Relaxed point defects in PbCa4O5 (C2/m)

Each is one defect in a periodic cell, named by the atoms that it adds and removes. Nearby atoms may have rearranged, and its site needn't be the most stable one. Unless it was free, the lattice is the bulk crystal's, which may come from another functional.

One interstitial Pb atom (Ca32O40Pb9, charge +4), loosely relaxed in r2SCAN:
81
Lattice="4.1912 -6.8843 -7.3886 -4.1912 -6.8843 7.3886 -11.4763 0 0.028" pbc="T T T"
Pb 3.827 -6.828 -6.955
O -3.257 -6.894 -6.489
Ca 0.887 -6.829 -5.802
O -0.524 -8.595 -5.08
O -0.531 -5.101 -5.089
O -6.369 -6.839 -5.018
Ca -2.17 -6.826 -4.423
Ca -7.869 -8.592 -4.323
Ca -7.884 -5.089 -4.29
O 2.048 -10.177 -3.769
O -3.723 -8.546 -3.718
O -3.707 -5.138 -3.697
O -9.405 -6.822 -3.611
Ca -5.193 -10.3 -2.988
Ca -5.22 -6.863 -2.972
Ca 0.498 -5.168 -2.951
Ca -5.178 -3.384 -3.015
Ca 0.489 -8.422 -2.942
O -1.161 -10.113 -2.435
O -1.151 -3.484 -2.354
O -6.816 -8.56 -2.301
O -1.137 -6.831 -2.309
O -6.7 -5.127 -2.092
Ca -2.542 -12.049 -1.587
Ca -2.59 -1.698 -1.563
Ca -8.276 -10.3 -1.474
Ca -2.625 -8.554 -1.522
Ca -8.36 -6.865 -1.476
Ca -2.597 -5.133 -1.535
Ca -8.297 -3.367 -1.524
O -9.536 -12.031 -0.782
O -3.957 -10.363 -0.845
O -9.789 -8.605 -0.764
O -9.779 -5.064 -0.788
O -4.227 -3.548 -0.771
O -9.612 -1.689 -0.826
O -4.247 -6.658 -0.724
Pb -5.764 -5.122 -0.071
Pb -5.613 -11.961 -0.008
Pb -11.396 -10.292 0.041
Pb -5.768 -8.624 -0.016
Pb -0.05 -6.83 0.024
Pb -11.397 -3.401 -0.002
Pb -5.675 -1.658 0.02
O -1.704 -8.586 0.748
O -7.25 -6.691 0.682
O -7.257 -3.578 0.659
O -7.475 -10.251 0.821
O -1.727 -5.094 0.812
O -1.801 -1.583 0.9
O -1.753 -12.089 0.987
Ca -3.136 -10.314 1.435
Ca -3.142 -3.338 1.367
Ca -8.892 -12.02 1.475
Ca -8.912 -8.573 1.501
Ca -3.143 -6.865 1.51
Ca -8.905 -5.127 1.488
Ca -8.967 -1.634 1.467
O -4.839 -5.055 1.943
O -4.701 -8.597 2.214
O -10.41 -3.408 2.25
O -10.463 -10.297 2.253
O -10.38 -6.84 2.268
Ca -6.373 -10.344 2.91
Ca -6.284 -6.883 2.925
Ca -6.436 -3.299 2.878
Ca -12.016 -8.571 2.975
Ca -12.018 -5.165 2.968
O -13.501 -6.944 3.636
O -7.779 -5.121 3.64
O -2.097 -10.34 3.676
O -7.836 -8.573 3.652
Pb -3.845 -4.638 4.078
Ca -3.796 -8.94 4.201
Ca -9.307 -6.833 4.369
O -10.893 -8.586 5.038
O -5.305 -7.059 5.003
O -10.91 -5.103 5.017
Ca -3.151 -6.81 5.519
Ca -12.054 -6.832 6.022
O -8.175 -6.83 6.562

One interstitial Pb atom (Ca32O40Pb9, charge +2), loosely relaxed in r2SCAN:
81
Lattice="4.1912 -6.8843 -7.3886 -4.1912 -6.8843 7.3886 -11.4763 0 0.028" pbc="T T T"
Pb 4.062 -6.901 -7.269
O -3.214 -6.922 -6.567
Ca 0.954 -6.868 -5.793
O -6.302 -6.905 -5.036
O -0.52 -5.146 -5.017
O -0.606 -8.551 -4.797
Ca -7.894 -8.593 -4.366
Ca -2.126 -6.888 -4.417
Ca -7.884 -5.178 -4.358
O -3.711 -5.227 -3.759
O -3.696 -8.598 -3.619
O -9.426 -6.876 -3.583
O -9.386 -3.443 -3.61
O 2.004 -10.327 -3.536
Ca -5.191 -3.444 -3.042
Ca -5.232 -10.328 -2.89
Ca -5.273 -6.942 -2.945
Ca 0.506 -5.141 -2.907
Ca 0.493 -8.517 -2.74
O -6.831 -8.625 -2.286
O -1.124 -6.873 -2.273
O -1.131 -3.44 -2.256
O -1.084 -10.328 -2.248
O -6.74 -5.188 -2.232
Ca -2.758 -5.396 -1.742
Ca -8.152 -3.442 -1.529
Ca -2.606 -12.022 -1.441
Ca -8.32 -10.329 -1.4
Ca -2.606 -8.634 -1.441
Ca -8.323 -6.909 -1.438
O -3.982 -3.44 -1.129
O -4.013 -10.328 -0.762
O -4.12 -6.931 -0.794
O -9.737 -12.03 -0.72
O -9.736 -8.626 -0.721
O -9.59 -5.083 -0.745
O -9.59 -1.802 -0.746
Ca -2.004 -3.44 -0.144
Pb -5.762 -12.023 0.045
Pb -5.761 -8.634 0.044
Pb -5.748 -5.141 -0.018
Pb -5.743 -1.745 -0.02
Pb -11.449 -10.328 0.081
Pb -0.129 -6.871 0.119
Pb -10.803 -3.443 0.061
O -7.404 -6.847 0.822
O -1.736 -12.106 0.88
O -7.519 -10.33 0.9
O -1.737 -8.55 0.882
O -1.724 -5.345 0.884
O -7.474 -3.445 0.894
O -1.721 -1.541 0.893
Ca -8.939 -12.062 1.517
Ca -8.939 -8.592 1.516
Ca -3.17 -10.327 1.559
Ca -3.237 -6.902 1.594
Ca -8.827 -5.222 1.616
Ca -8.826 -1.664 1.614
Pb -3.526 -3.442 2.058
O -10.499 -10.327 2.337
O -10.363 -3.444 2.333
O -4.711 -8.626 2.372
O -10.493 -6.866 2.354
O -4.797 -5.22 2.588
Ca -6.318 -10.328 2.973
Ca -12.074 -8.593 3.031
Ca -6.316 -6.884 2.971
Ca -12.085 -5.176 3.02
Ca -6.44 -3.444 3.109
O -7.903 -8.544 3.626
O -13.616 -6.893 3.803
O -7.886 -5.175 3.77
Ca -9.465 -6.828 4.443
Ca -3.683 -8.627 4.48
Ca -3.698 -5.254 4.647
O -5.314 -6.897 5.114
O -11.023 -5.146 5.101
O -10.93 -8.583 5.158
Ca -6.949 -8.375 5.64
Ca -12.514 -6.862 5.951
O -8.31 -6.842 6.594

One interstitial Pb atom (Ca32O40Pb9, charge +1, atomic moments summing to 0.6 μB), loosely relaxed in r2SCAN:
81
Lattice="4.1912 -6.8843 -7.3886 -4.1912 -6.8843 7.3886 -11.4763 0 0.028" pbc="T T T"
Pb 4.063 -6.892 -7.271
O -3.334 -6.864 -6.506
Ca 0.953 -6.871 -5.82
O -6.322 -6.896 -5.013
O -0.521 -5.15 -5.016
O -0.611 -8.547 -4.814
Ca -7.9 -8.597 -4.35
Ca -2.141 -6.89 -4.435
Ca -7.888 -5.178 -4.355
O -3.704 -5.222 -3.763
O -3.7 -8.601 -3.615
O 2.051 -6.881 -3.615
O -9.387 -3.442 -3.622
O -9.447 -10.325 -3.494
Ca -5.191 -3.442 -3.035
Ca -5.237 -10.328 -2.865
Ca -5.269 -6.92 -2.919
Ca 0.523 -5.149 -2.915
Ca 0.507 -8.532 -2.761
O -1.084 -10.327 -2.268
O -6.823 -8.612 -2.266
O -1.096 -6.884 -2.285
O -6.747 -5.162 -2.257
O -1.059 -3.442 -2.25
Ca -2.724 -5.394 -1.757
Ca -2.6 -12.013 -1.451
Ca -2.6 -8.642 -1.451
Ca -8.151 -3.443 -1.523
Ca -8.307 -10.329 -1.391
Ca -8.31 -6.905 -1.411
O -3.87 -3.44 -1.216
O -4.027 -10.327 -0.751
O -4.035 -6.941 -0.819
O -9.606 -5.103 -0.777
O -9.606 -1.784 -0.778
O -9.746 -12.017 -0.727
O -9.745 -8.639 -0.726
Ca -1.97 -3.44 -0.148
Pb -5.739 -5.059 0.007
Pb -5.733 -1.828 0.008
Pb -5.769 -12.09 0.055
Pb -11.449 -10.328 0.073
Pb -5.768 -8.567 0.054
Pb -0.128 -6.88 0.116
Pb -10.751 -3.444 0.065
O -1.737 -12.098 0.879
O -7.488 -10.33 0.897
O -1.737 -8.558 0.881
O -7.525 -6.907 0.884
O -1.71 -5.343 0.881
O -7.616 -3.444 0.918
O -1.708 -1.543 0.892
Ca -8.953 -12.047 1.527
Ca -3.185 -10.327 1.55
Ca -8.952 -8.609 1.526
Ca -3.238 -6.899 1.566
Ca -8.869 -5.241 1.642
Ca -8.868 -1.646 1.641
Pb -3.56 -3.443 2.026
O -10.509 -10.327 2.33
O -4.711 -8.622 2.373
O -10.513 -6.874 2.377
O -10.407 -3.444 2.382
O -4.803 -5.225 2.571
Ca -6.31 -10.328 2.974
Ca -12.078 -8.592 3.033
Ca -6.331 -6.881 2.952
Ca -12.092 -5.173 3.036
Ca -6.458 -3.444 3.088
O -7.896 -8.549 3.623
O -2.139 -6.888 3.772
O -7.891 -5.17 3.774
Ca -3.667 -8.619 4.473
Ca -9.461 -6.849 4.469
Ca -3.685 -5.239 4.626
O -10.938 -8.607 5.135
O -5.287 -6.885 5.102
O -11.017 -5.157 5.12
Ca -6.914 -8.376 5.625
Ca -12.502 -6.866 5.979
O -8.225 -6.832 6.566

O in place of one Ca atom (Ca31O41Pb8, charge +2), loosely relaxed in r2SCAN:
80
Lattice="4.1912 -6.8843 -7.3886 -4.1912 -6.8843 7.3886 -11.4763 0 0.028" pbc="T T T"
O -3.306 -6.895 -6.498
Ca 1.047 -6.879 -5.876
Ca -4.777 -8.462 -5.57
O -6.39 -6.763 -5.423
O -0.463 -8.61 -5.07
O -0.463 -5.165 -5.067
Ca -7.887 -8.617 -4.441
Ca -2.15 -6.883 -4.362
Ca -7.761 -5.215 -4.313
O -6.168 -7.178 -3.973
O -3.469 -8.781 -3.707
O -9.35 -6.893 -3.654
O -3.5 -4.999 -3.742
O -9.37 -3.455 -3.652
Ca -5.19 -10.239 -2.935
Ca 0.548 -8.596 -2.944
Ca 0.569 -5.189 -2.95
Ca -5.168 -3.502 -2.935
O -1.048 -10.369 -2.272
O -1.106 -6.887 -2.268
O -1.055 -3.416 -2.278
O -6.752 -4.999 -1.917
O -6.725 -8.783 -1.832
Ca -2.623 -8.575 -1.552
Ca -2.628 -5.205 -1.564
Ca -2.608 -12.032 -1.519
Ca -8.355 -10.369 -1.452
Ca -8.194 -6.905 -1.544
Ca -2.61 -1.731 -1.517
Ca -8.353 -3.394 -1.429
O -9.781 -12.068 -0.813
O -9.708 -8.56 -0.779
O -9.707 -5.209 -0.774
O -9.823 -1.698 -0.836
O -4.187 -10.147 -0.695
O -4.196 -3.645 -0.71
O -4.328 -6.892 -0.514
Pb -5.74 -12.089 0.034
Pb -0.059 -10.339 0.03
Pb -5.72 -8.614 0.02
Pb -11.413 -6.891 0.006
Pb -5.722 -5.182 -0.028
Pb -0.034 -3.454 -0.009
Pb -5.782 -1.691 0.063
O -7.143 -6.889 0.694
O -1.737 -12.009 0.781
O -7.27 -10.152 0.802
O -1.745 -8.622 0.816
O -1.747 -5.16 0.803
O -7.214 -3.676 0.767
O -1.745 -1.763 0.77
Ca -3.13 -10.357 1.527
Ca -8.912 -8.611 1.537
Ca -3.104 -6.884 1.522
Ca -8.916 -5.127 1.543
Ca -3.161 -3.438 1.499
Ca -8.852 -12.019 1.62
O -4.795 -8.599 2.057
O -4.791 -5.188 2.056
O -10.357 -6.883 2.309
O -10.385 -10.348 2.381
O -10.402 -3.42 2.362
Ca -6.246 -10.316 2.985
Ca -12.005 -8.623 3.006
Ca -6.333 -6.879 2.968
Ca -12.003 -5.167 2.994
Ca -6.245 -3.465 2.979
O -7.829 -8.584 3.71
O -2.127 -6.887 3.679
O -7.83 -5.179 3.707
O -2.1 -3.448 3.696
Ca -3.607 -8.627 4.417
Ca -3.605 -5.15 4.42
Ca -9.393 -6.879 4.456
O -5.248 -6.894 4.976
O -10.989 -8.588 5.12
O -10.988 -5.175 5.114
Ca -12.515 -6.895 5.934
O -8.189 -6.877 6.578
Pb -4.238 -6.884 7.177

O in place of one Ca atom (Ca31O41Pb8, charge -2), loosely relaxed in r2SCAN:
80
Lattice="4.1912 -6.8843 -7.3886 -4.1912 -6.8843 7.3886 -11.4763 0 0.028" pbc="T T T"
O -3.282 -6.887 -6.487
Ca 1.067 -6.887 -5.888
O -6.501 -6.892 -5.529
O -0.458 -8.6 -5.052
O -0.456 -5.173 -5.053
Ca -7.747 -8.565 -4.289
Ca -2.136 -6.884 -4.348
Ca -7.745 -5.209 -4.289
O -5.855 -6.867 -4.148
O -9.377 -10.321 -3.656
O -3.447 -8.768 -3.685
O -3.445 -5 -3.686
O -9.377 -3.451 -3.655
O -9.33 -6.886 -3.646
Ca -5.169 -10.253 -2.909
Ca 0.581 -8.606 -2.945
Ca 0.582 -5.166 -2.946
Ca -5.17 -3.522 -2.909
O -1.007 -10.35 -2.267
O -1.016 -6.886 -2.306
O -1.005 -3.42 -2.267
O -6.917 -8.82 -2.14
O -6.918 -4.951 -2.136
Ca -2.604 -12.029 -1.518
Ca -2.585 -8.575 -1.537
Ca -8.231 -6.886 -1.467
Ca -2.582 -5.197 -1.537
Ca -2.604 -1.743 -1.516
Ca -8.368 -10.378 -1.399
Ca -8.369 -3.394 -1.4
O -9.811 -12.131 -0.858
O -9.809 -1.641 -0.857
O -4.017 -10.294 -0.81
O -9.761 -8.569 -0.776
O -9.762 -5.202 -0.775
O -4.015 -3.478 -0.812
O -3.887 -6.884 -0.625
Pb -5.674 -8.547 -0.116
Pb -5.671 -5.226 -0.116
Pb -11.421 -6.886 0.035
Pb -5.782 -12.038 0.062
Pb -0.054 -10.368 0.053
Pb -0.054 -3.402 0.054
Pb -5.782 -1.737 0.06
O -1.763 -12.001 0.785
O -7.5 -6.885 0.845
O -1.763 -1.771 0.786
O -7.497 -10.39 0.864
O -1.673 -8.664 0.874
O -1.673 -5.108 0.874
O -7.499 -3.379 0.865
Ca -3.159 -10.329 1.526
Ca -8.887 -8.63 1.54
Ca -3.101 -6.885 1.539
Ca -8.887 -5.141 1.539
Ca -3.159 -3.441 1.526
Ca -8.895 -12.111 1.739
Ca -8.895 -1.662 1.739
O -4.646 -8.59 2.32
O -4.646 -5.182 2.321
O -10.412 -10.365 2.411
O -10.412 -6.885 2.354
O -10.412 -3.407 2.412
Ca -6.285 -6.885 2.911
Ca -6.246 -10.289 2.96
Ca -12 -8.627 3.025
Ca -12.002 -5.147 3.027
Ca -6.248 -3.482 2.961
O -7.826 -8.591 3.708
O -13.524 -6.886 3.735
O -7.828 -5.18 3.708
Ca -3.611 -8.628 4.388
Ca -3.611 -5.143 4.387
Ca -9.363 -6.887 4.463
O -5.257 -6.885 4.981
O -10.965 -8.581 5.134
O -10.964 -5.189 5.134
Ca -12.489 -6.885 5.927
O -8.178 -6.885 6.57
Pb -4.237 -6.886 7.098

O in place of one Ca atom (Ca31O41Pb8, charge -4), loosely relaxed in r2SCAN:
80
Lattice="4.1912 -6.8843 -7.3886 -4.1912 -6.8843 7.3886 -11.4763 0 0.028" pbc="T T T"
Pb -7.204 -6.902 -7.199
O -3.218 -6.897 -6.503
Ca 1.002 -6.908 -5.84
O -6.279 -7.424 -5.185
O -0.477 -8.632 -5.009
O -0.524 -5.188 -4.986
Ca -7.832 -8.688 -4.316
Ca -2.155 -6.924 -4.329
Ca -7.913 -5.192 -4.251
O -3.468 -8.794 -3.728
O -3.498 -5.039 -3.666
O -9.393 -6.913 -3.615
O 2.055 -3.459 -3.631
Ca -5.163 -10.269 -2.963
Ca 0.556 -8.668 -2.907
Ca 0.519 -5.185 -2.899
Ca -5.159 -3.479 -2.937
O -1.065 -10.402 -2.352
O -1.039 -6.917 -2.276
O -6.872 -8.792 -2.188
O -6.887 -5.028 -2.218
O -1.023 -3.451 -2.247
Ca -2.575 -12.082 -1.491
Ca -2.555 -8.646 -1.536
Ca -8.237 -6.911 -1.484
Ca -2.619 -5.219 -1.505
Ca -2.518 -1.707 -1.475
Ca -8.344 -10.384 -1.408
Ca -8.334 -3.453 -1.42
O -9.702 -12.113 -0.962
O -4.058 -10.277 -0.85
O -9.662 -8.552 -0.79
O -9.79 -5.214 -0.765
O -3.986 -3.443 -0.804
O -9.646 -1.753 -0.779
O -3.843 -6.963 -0.625
Pb -5.623 -8.545 -0.173
Pb -5.741 -5.233 -0.094
Pb -5.688 -1.747 0.008
Pb -5.766 -12.029 0.063
Pb -11.442 -6.955 0.075
Pb -11.516 -3.396 0.126
Pb -11.488 -10.352 0.172
O -2.032 -12.028 0.746
O -7.459 -6.839 0.817
O -7.42 -3.562 0.816
O -7.451 -10.404 0.866
O -1.668 -5.154 0.877
O -1.821 -1.809 0.923
O -1.744 -8.63 0.987
O -10.953 -12.033 1.362
Ca -8.834 -8.599 1.525
Ca -8.912 -5.194 1.538
Ca -3.202 -10.317 1.559
Ca -3.137 -6.91 1.577
Ca -3.185 -3.491 1.554
Ca -8.82 -1.801 1.592
Ca -8.842 -12.129 1.703
O -4.662 -5.205 2.303
O -4.661 -8.615 2.375
O -10.431 -6.837 2.354
O -10.428 -3.582 2.374
O -10.326 -9.918 2.499
Ca -6.264 -6.905 2.932
Ca -6.253 -10.296 3
Ca -6.241 -3.53 2.959
Ca -12.018 -8.591 3.065
Ca -12.026 -5.186 3.055
O -7.776 -8.582 3.726
O -7.851 -5.205 3.697
O -2.125 -3.497 3.725
O -13.548 -6.906 3.772
Ca -9.35 -6.907 4.449
Ca -3.644 -8.579 4.505
Ca -3.666 -5.216 4.477
O -5.313 -6.892 4.963
O -10.929 -5.203 5.149
O -10.942 -8.581 5.197
Ca -12.487 -6.9 5.963
O -8.237 -6.964 6.566

O in place of one Ca atom (Ca31O41Pb8, charge +1, atomic moments summing to 0.9 μB), loosely relaxed in r2SCAN:
80
Lattice="4.1912 -6.8843 -7.3886 -4.1912 -6.8843 7.3886 -11.4763 0 0.028" pbc="T T T"
O -3.303 -6.901 -6.498
Ca 1.051 -6.881 -5.88
Ca -4.737 -8.52 -5.607
O -6.387 -6.795 -5.431
O -0.461 -8.607 -5.065
O -0.463 -5.171 -5.062
Ca -7.866 -8.614 -4.429
Ca -2.155 -6.892 -4.359
Ca -7.738 -5.219 -4.287
O -6.12 -7.2 -3.988
O -9.374 -10.325 -3.659
O -3.463 -8.78 -3.685
O -9.347 -6.897 -3.654
O -3.499 -5.005 -3.743
O 2.088 -3.448 -3.687
Ca -5.188 -10.23 -2.933
Ca 0.549 -8.601 -2.942
Ca 0.57 -5.189 -2.947
Ca -5.167 -3.486 -2.943
O -1.049 -10.362 -2.262
O -1.095 -6.888 -2.272
O -1.041 -3.424 -2.289
O -6.835 -4.961 -2.049
O -6.73 -8.781 -1.837
Ca -2.631 -5.207 -1.564
Ca -2.608 -12.029 -1.515
Ca -8.354 -10.371 -1.452
Ca -2.628 -8.576 -1.535
Ca -8.199 -6.899 -1.536
Ca -2.619 -1.739 -1.511
Ca -8.375 -3.381 -1.421
O -9.853 -1.675 -0.859
O -9.764 -12.069 -0.801
O -9.718 -8.566 -0.789
O -9.712 -5.218 -0.77
O -4.083 -3.536 -0.784
O -4.194 -10.175 -0.693
O -4.247 -7.003 -0.536
Pb -5.728 -5.161 -0.074
Pb -5.734 -12.095 0.033
Pb -0.06 -10.345 0.033
Pb -5.715 -8.605 0.02
Pb -11.416 -6.896 0.007
Pb -0.051 -3.452 -0.005
Pb -5.8 -1.708 0.066
O -7.212 -6.98 0.724
O -1.755 -12.002 0.774
O -7.263 -10.171 0.796
O -1.729 -8.629 0.841
O -1.749 -5.16 0.799
O -7.396 -3.493 0.825
O -1.728 -1.76 0.788
Ca -3.135 -10.355 1.531
Ca -8.898 -8.609 1.533
Ca -3.116 -6.878 1.529
Ca -8.914 -5.123 1.541
Ca -3.168 -3.441 1.494
Ca -8.857 -12.041 1.623
O -4.793 -8.604 2.074
O -4.709 -5.179 2.229
O -10.367 -6.885 2.314
O -10.379 -10.351 2.37
O -10.422 -3.433 2.374
Ca -6.251 -10.317 2.981
Ca -12.004 -8.628 3.007
Ca -6.317 -6.865 2.959
Ca -12.004 -5.164 2.997
Ca -6.25 -3.467 2.968
O -7.824 -8.579 3.701
O -2.107 -6.891 3.683
O -7.83 -5.178 3.704
Ca -3.618 -8.62 4.401
Ca -3.618 -5.149 4.402
Ca -9.385 -6.878 4.453
O -5.251 -6.902 4.987
O -10.991 -8.576 5.123
O -10.985 -5.175 5.112
Ca -12.517 -6.891 5.928
O -8.182 -6.867 6.572
Pb -4.233 -6.881 7.171

O in place of one Ca atom (Ca31O41Pb8, charge -3, atomic moments summing to 0.9 μB), loosely relaxed in r2SCAN:
80
Lattice="4.1912 -6.8843 -7.3886 -4.1912 -6.8843 7.3886 -11.4763 0 0.028" pbc="T T T"
Pb -7.166 -6.858 -7.209
O -3.232 -6.909 -6.508
Ca 1.007 -6.896 -5.856
O -6.302 -7.422 -5.239
O -0.455 -8.631 -5.02
O -0.511 -5.189 -4.996
Ca -7.822 -8.689 -4.305
Ca -2.147 -6.922 -4.345
Ca -7.92 -5.181 -4.244
O -3.471 -8.785 -3.718
O -3.503 -5.046 -3.664
O -9.389 -6.917 -3.623
O 2.054 -3.454 -3.634
Ca -5.168 -10.277 -2.947
Ca 0.56 -8.656 -2.916
Ca 0.524 -5.186 -2.905
Ca -5.163 -3.494 -2.909
O -1.057 -10.402 -2.336
O -1.042 -6.918 -2.288
O -6.882 -8.795 -2.184
O -6.908 -5.016 -2.207
O -1.019 -3.458 -2.247
Ca -2.595 -12.074 -1.486
Ca -2.577 -8.625 -1.54
Ca -8.243 -6.913 -1.479
Ca -2.622 -5.228 -1.507
Ca -2.532 -1.731 -1.469
Ca -8.347 -10.389 -1.411
Ca -8.349 -3.438 -1.413
O -9.733 -12.148 -0.978
O -4.053 -10.284 -0.842
O -9.686 -8.565 -0.776
O -9.785 -5.213 -0.761
O -3.976 -3.452 -0.787
O -9.754 -1.68 -0.764
O -3.859 -6.955 -0.617
Pb -5.645 -8.545 -0.145
Pb -5.738 -5.234 -0.083
Pb -5.703 -1.75 0.022
Pb -5.762 -12.035 0.054
Pb -0.052 -10.325 0.072
Pb -11.449 -6.936 0.07
Pb -11.502 -3.436 0.114
O -2.008 -12.033 0.721
O -7.447 -6.857 0.84
O -7.438 -3.553 0.808
O -1.742 -1.74 0.849
O -7.46 -10.399 0.858
O -1.671 -5.144 0.878
O -1.731 -8.649 0.965
O -10.945 -12.003 1.342
Ca -8.843 -8.609 1.545
Ca -3.166 -3.471 1.54
Ca -3.208 -10.323 1.552
Ca -3.131 -6.907 1.568
Ca -8.903 -5.202 1.555
Ca -8.812 -1.814 1.624
Ca -8.815 -12.117 1.701
O -4.663 -5.205 2.315
O -4.67 -8.599 2.387
O -10.426 -6.862 2.353
O -10.418 -3.583 2.387
O -10.335 -9.987 2.507
Ca -6.256 -10.309 2.998
Ca -6.266 -6.907 2.968
Ca -12.019 -5.193 3.049
Ca -6.247 -3.52 2.962
Ca -12.015 -8.597 3.058
O -7.768 -8.584 3.742
O -7.831 -5.217 3.711
O -2.123 -3.488 3.708
O -13.547 -6.914 3.764
Ca -3.642 -5.201 4.448
Ca -3.632 -8.603 4.484
Ca -9.353 -6.912 4.454
O -5.244 -6.905 5.092
O -10.936 -5.207 5.149
O -10.96 -8.59 5.195
Ca -12.472 -6.899 5.939
O -8.237 -6.963 6.565

O in place of one Ca atom (Ca31O41Pb8, charge -5, atomic moments summing to 0.6 μB), loosely relaxed in r2SCAN:
80
Lattice="4.1912 -6.8843 -7.3886 -4.1912 -6.8843 7.3886 -11.4763 0 0.028" pbc="T T T"
Pb -7.205 -6.899 -7.204
O -3.202 -6.906 -6.509
Ca 0.988 -6.903 -5.862
Ca -4.66 -5.291 -5.651
O -6.278 -7.406 -5.174
O -0.474 -8.634 -5.017
O -0.522 -5.176 -4.995
Ca -2.134 -6.923 -4.351
Ca -7.839 -8.682 -4.313
Ca -7.919 -5.167 -4.264
O -3.456 -8.785 -3.746
O -3.485 -5.049 -3.661
O -9.386 -6.906 -3.625
O 2.047 -3.452 -3.626
Ca -5.156 -10.254 -2.95
Ca 0.566 -8.665 -2.922
Ca 0.535 -5.178 -2.913
Ca -5.149 -3.489 -2.911
O -1.043 -10.404 -2.385
O -0.993 -6.916 -2.31
O -1.002 -3.441 -2.267
O -6.906 -8.816 -2.198
O -6.904 -5.028 -2.239
Ca -2.525 -8.651 -1.566
Ca -2.566 -12.081 -1.5
Ca -8.23 -6.916 -1.467
Ca -2.568 -5.204 -1.518
Ca -2.506 -1.693 -1.476
Ca -8.366 -10.39 -1.385
Ca -8.331 -3.461 -1.391
O -9.718 -12.138 -0.979
O -3.959 -10.308 -0.927
O -9.682 -8.552 -0.794
O -9.808 -5.216 -0.765
O -3.891 -3.418 -0.847
O -9.645 -1.742 -0.781
O -3.679 -6.952 -0.629
Pb -5.652 -8.471 -0.194
Pb -5.714 -5.347 -0.158
Pb -5.764 -11.927 0.049
Pb -5.686 -1.814 0.008
Pb -11.445 -6.953 0.072
Pb -11.516 -3.387 0.138
Pb -11.511 -10.351 0.172
O -2.031 -12.019 0.755
O -7.506 -3.543 0.844
O -7.569 -10.447 0.903
O -7.567 -6.865 0.909
O -1.635 -5.132 0.899
O -1.821 -1.806 0.937
O -1.717 -8.65 1.023
O -10.953 -12.028 1.342
Ca -3.227 -10.295 1.529
Ca -3.198 -3.502 1.524
Ca -8.878 -8.619 1.554
Ca -3.118 -6.912 1.574
Ca -8.935 -5.195 1.557
Ca -8.819 -1.793 1.596
O -4.653 -5.233 2.304
O -4.656 -8.583 2.397
O -10.469 -6.84 2.381
O -10.449 -3.571 2.388
O -10.367 -9.943 2.546
Ca -6.279 -6.903 2.922
Ca -6.25 -3.55 2.923
Ca -6.261 -10.286 2.979
Ca -12.03 -8.591 3.093
Ca -12.035 -5.176 3.073
O -7.783 -8.59 3.739
O -7.86 -5.203 3.709
O -2.134 -3.496 3.721
O -13.543 -6.901 3.778
Ca -3.64 -8.575 4.508
Ca -9.35 -6.906 4.467
Ca -3.669 -5.219 4.462
O -5.311 -6.887 4.96
O -10.939 -8.58 5.214
O -10.93 -5.197 5.161
Ca -12.472 -6.899 5.98
O -8.247 -6.962 6.578

O in place of one Pb atom (Ca32O41Pb7, charge +2), loosely relaxed in r2SCAN:
80
Lattice="4.1912 -6.8843 -7.3886 -4.1912 -6.8843 7.3886 -11.4763 0 0.028" pbc="T T T"
O -3.38 -6.883 -6.628
O -6.724 -6.867 -5.967
Ca 1.158 -6.885 -5.974
O -0.446 -8.6 -5.11
O -0.448 -5.169 -5.108
O -6.013 -6.895 -4.669
Ca -7.813 -8.542 -4.503
Ca -2.09 -6.886 -4.45
Ca -7.812 -5.222 -4.503
O -3.605 -8.636 -3.657
O 2.117 -6.883 -3.733
O -3.606 -5.136 -3.657
Ca 0.57 -8.611 -3.009
Ca 0.565 -5.161 -3.005
Ca -5.177 -10.311 -2.948
Ca -5.175 -3.461 -2.947
Ca -5.057 -6.885 -2.761
O -1.025 -6.888 -2.355
O -6.832 -8.604 -2.279
O -6.832 -5.167 -2.283
O -0.94 -10.344 -2.11
O -0.943 -3.426 -2.108
Ca -2.523 -12.104 -1.515
Ca -8.325 -10.316 -1.54
Ca -2.536 -8.63 -1.503
Ca -8.299 -6.886 -1.536
Ca -2.536 -5.146 -1.504
Ca -8.325 -3.456 -1.538
Ca -2.523 -1.664 -1.512
O -9.913 -11.829 -0.78
O -4.08 -10.322 -0.848
O -4.076 -3.446 -0.848
O -9.912 -1.942 -0.777
O -9.995 -8.805 -0.715
O -3.858 -6.887 -0.726
O -9.997 -4.968 -0.712
Pb -5.743 -12.066 -0.01
Pb -0.008 -10.477 -0.029
Pb -5.772 -8.631 0.02
Pb -0.003 -6.888 -0.029
Pb -5.775 -5.141 0.023
Pb -0.004 -3.295 -0.033
Pb -5.739 -1.706 -0.012
O -1.607 -11.822 0.681
O -1.495 -8.798 0.695
O -7.614 -6.886 0.731
O -1.493 -4.971 0.697
O -1.605 -1.956 0.688
O -7.438 -10.335 0.839
O -7.439 -3.441 0.843
Ca -8.997 -12.11 1.456
Ca -3.168 -10.319 1.501
Ca -8.94 -8.62 1.505
Ca -3.181 -6.885 1.513
Ca -8.944 -5.154 1.507
Ca -3.175 -3.454 1.503
Ca -8.989 -1.663 1.453
O -10.546 -10.365 2.073
O -10.547 -3.402 2.073
O -4.657 -8.606 2.289
O -10.453 -6.887 2.335
O -4.66 -5.168 2.291
Ca -6.323 -10.338 2.942
Ca -6.339 -6.889 2.925
Ca -6.32 -3.432 2.943
Ca -12.051 -8.62 2.975
Ca -12.047 -5.153 2.978
O -2.084 -3.421 3.649
O -2.088 -10.352 3.652
O -7.87 -8.644 3.673
O -2.111 -6.885 3.667
O -7.87 -5.128 3.674
Ca -9.415 -6.888 4.427
Ca -3.685 -8.545 4.451
Ca -3.686 -5.227 4.452
O -5.314 -6.885 4.93
O -11.038 -8.61 5.081
O -11.04 -5.166 5.087
Ca -12.642 -6.886 5.932
O -8.141 -6.884 6.605
